Relaxed point defects in SrO3 (Aea2)

Each is one defect in a periodic cell, named by the atoms that it adds and removes. Nearby atoms may have rearranged, and its site needn't be the most stable one. Unless it was free, the lattice is the bulk crystal's, which may come from another functional.

N in place of one O atom (NO47Sr16, charge +1), relaxed in HSE06:
64
Lattice="5.8624 6.5334 -5.9524 5.8624 -6.5334 -5.9524 -5.8624 6.5334 -5.9524" pbc="T T T"
O 2.278 4.17 -14.203
O 5.19 5.724 -14.248
O 3.688 8.789 -14.198
O 5.851 3.267 -12.067
O 2.973 6.509 -12.071
Sr 0 0.001 -11.89
Sr 2.908 3.232 -11.895
Sr -0.003 6.535 -11.857
Sr 2.919 9.794 -11.916
O 8.064 0.943 -11.229
O -0.694 2.332 -11.184
O 5.16 2.339 -11.221
O 0.684 4.19 -11.219
O 6.562 4.184 -11.226
O 3.633 5.571 -11.212
O 2.267 7.438 -11.24
O 0.693 10.736 -11.184
O 2.238 0.881 -11.147
O 5.862 0 -9.053
O 2.869 3.285 -9.084
O 0 6.534 -9.112
O 2.843 9.869 -9.102
N 0 0 -8.979
Sr 3.154 -0.01 -8.933
Sr 8.574 0.01 -8.933
Sr 5.829 3.305 -8.933
Sr -0.009 3.358 -8.933
Sr 2.955 6.553 -8.924
Sr 0.01 9.709 -8.93
O 0.672 0.811 -8.295
O -0.725 5.636 -8.267
O 0.725 7.433 -8.268
O 3.581 8.957 -8.279
O 2.175 -2.255 -8.246
O 5.275 -0.992 -8.202
O 6.45 0.991 -8.201
O 3.582 2.364 -8.25
O 2.218 4.229 -8.225
O 5.161 5.614 -8.227
O -2.221 8.837 -8.225
O 5.87 -3.296 -6.095
O 2.889 0.025 -6.12
O 0.012 3.268 -6.113
O 5.854 3.297 -6.095
O -2.939 6.52 -6.081
O 2.937 6.548 -6.081
Sr 2.941 -3.259 -5.963
Sr 0 6.534 -5.998
Sr 2.954 3.305 -5.942
Sr 0.001 0 -5.785
O 3.595 -0.903 -5.288
O 2.228 0.964 -5.26
O 5.178 2.344 -5.267
O -0.7 2.352 -5.272
O 0.702 4.197 -5.267
O -2.204 5.591 -5.275
O 3.624 5.654 -5.195
O 3.019 -3.335 -3.151
O -0.001 0.002 -3.115
O 2.99 3.249 -3.132
Sr 2.907 -0.019 -2.971
Sr 0.032 3.236 -2.982
O 2.282 -2.422 -2.328
O 0.699 0.924 -2.274

N in place of one O atom (NO47Sr16, atomic moments summing to 0.7 μB), loosely relaxed in HSE06:
64
Lattice="5.8624 6.5334 -5.9524 5.8624 -6.5334 -5.9524 -5.8624 6.5334 -5.9524" pbc="T T T"
Sr 5.857 6.532 -17.804
Sr 5.856 3.284 -14.874
O 5.188 5.658 -14.222
O 3.636 8.864 -14.19
O 5.866 3.271 -12.058
O 2.943 6.53 -12.053
Sr 5.867 0.005 -11.899
Sr 2.939 3.275 -11.899
Sr 8.788 3.269 -11.896
Sr -0.001 6.535 -11.893
Sr 5.863 6.531 -11.884
Sr 2.93 9.795 -11.898
O 2.265 0.927 -11.221
O 8.082 0.934 -11.217
O 5.165 2.347 -11.216
O 0.709 4.201 -11.208
O 6.561 4.197 -11.213
O 3.635 5.608 -11.2
O 2.238 7.453 -11.214
O 0.697 10.705 -11.223
N 0.001 0.001 -9.055
O 5.861 0.001 -9.08
O 2.92 3.266 -9.086
O 0 6.533 -9.093
Sr 5.864 -3.278 -8.914
Sr 2.971 0.004 -8.925
Sr 8.753 -0.005 -8.932
Sr 0.003 3.25 -8.924
Sr 5.863 3.281 -8.918
Sr -2.931 6.53 -8.912
Sr 2.931 6.54 -8.908
O 0.677 0.877 -8.27
O -0.689 5.6 -8.25
O 2.228 -2.327 -8.239
O 8.095 -2.348 -8.24
O 5.179 -0.935 -8.235
O 6.544 0.936 -8.234
O 3.626 2.348 -8.241
O 2.227 4.19 -8.238
O 5.157 5.616 -8.216
O 0.688 7.467 -8.25
O -2.23 8.876 -8.237
O 3.619 8.889 -8.242
O 5.869 -3.246 -6.109
O 2.918 0.005 -6.1
O 5.857 3.248 -6.11
O -0.005 3.265 -6.106
O -2.906 6.53 -6.111
O 2.905 6.536 -6.112
Sr 2.927 3.263 -5.941
O 5.167 -4.171 -5.269
O 3.624 -0.919 -5.262
O -0.7 2.339 -5.26
O 5.154 2.334 -5.257
O 0.695 4.189 -5.263
O -2.219 5.599 -5.264
O 3.597 5.606 -5.27
O 2.226 0.929 -5.248
O 2.944 -3.276 -3.132
O 0 0.002 -3.108
O -2.943 3.279 -3.134
O 2.938 3.267 -3.132
O 2.245 -2.352 -2.288
O 0.705 0.922 -2.263

N in place of one O atom (NO47Sr16, charge -1), loosely relaxed in HSE06:
64
Lattice="5.8624 6.5334 -5.9524 5.8624 -6.5334 -5.9524 -5.8624 6.5334 -5.9524" pbc="T T T"
Sr 5.856 3.331 -14.892
Sr 3.135 6.54 -14.891
O 5.238 5.565 -14.171
O 3.602 8.93 -14.178
O 5.886 3.277 -12.043
O 2.945 6.547 -12.035
Sr 5.863 0.005 -11.856
Sr 2.973 3.313 -11.916
Sr 8.778 3.263 -11.881
Sr 5.86 6.533 -11.948
Sr -0.001 0.001 -11.771
O 2.287 0.985 -11.278
O 0.682 10.667 -11.264
O 8.118 0.919 -11.211
O 5.178 2.35 -11.21
O 0.736 4.226 -11.23
O 6.559 4.204 -11.181
O 3.64 5.633 -11.176
O 2.223 7.462 -11.199
N 0 0.002 -9.104
O 5.861 0.001 -9.121
O 2.946 3.249 -9.105
O 8.748 3.302 -9.069
O 0 6.534 -9.064
Sr 5.86 -3.241 -8.894
Sr 2.724 -0.001 -8.937
Sr 0.006 3.201 -8.94
Sr 5.863 3.241 -8.895
Sr -2.935 6.538 -8.888
Sr 2.935 6.53 -8.89
O 8.101 -2.309 -8.257
O 5.094 -0.871 -8.28
O 6.629 0.873 -8.28
O 3.624 2.311 -8.258
O 2.243 4.17 -8.259
O -2.244 8.898 -8.258
O 2.261 -2.396 -8.227
O 0.625 0.971 -8.218
O -0.681 5.594 -8.218
O 5.171 5.603 -8.189
O 0.681 7.473 -8.219
O 3.667 8.846 -8.216
O 5.871 -3.19 -6.143
O 2.916 -0.013 -6.082
O 5.854 3.192 -6.144
O -0.024 3.259 -6.092
O -2.902 6.55 -6.135
O 2.901 6.517 -6.135
Sr 5.864 0.003 -5.985
Sr 2.891 3.223 -5.966
Sr -2.919 3.267 -5.929
O 5.181 -4.133 -5.311
O 5.127 2.31 -5.279
O 0.682 4.186 -5.258
O 3.576 5.549 -5.326
O -2.256 5.616 -5.258
O 3.639 -0.929 -5.247
O 2.222 0.902 -5.224
O -0.698 2.331 -5.23
O 2.915 3.285 -3.151
O 0 0.001 -3.083
O -2.886 3.233 -3.118
O 2.195 -2.311 -2.262
O 0.691 0.932 -2.236
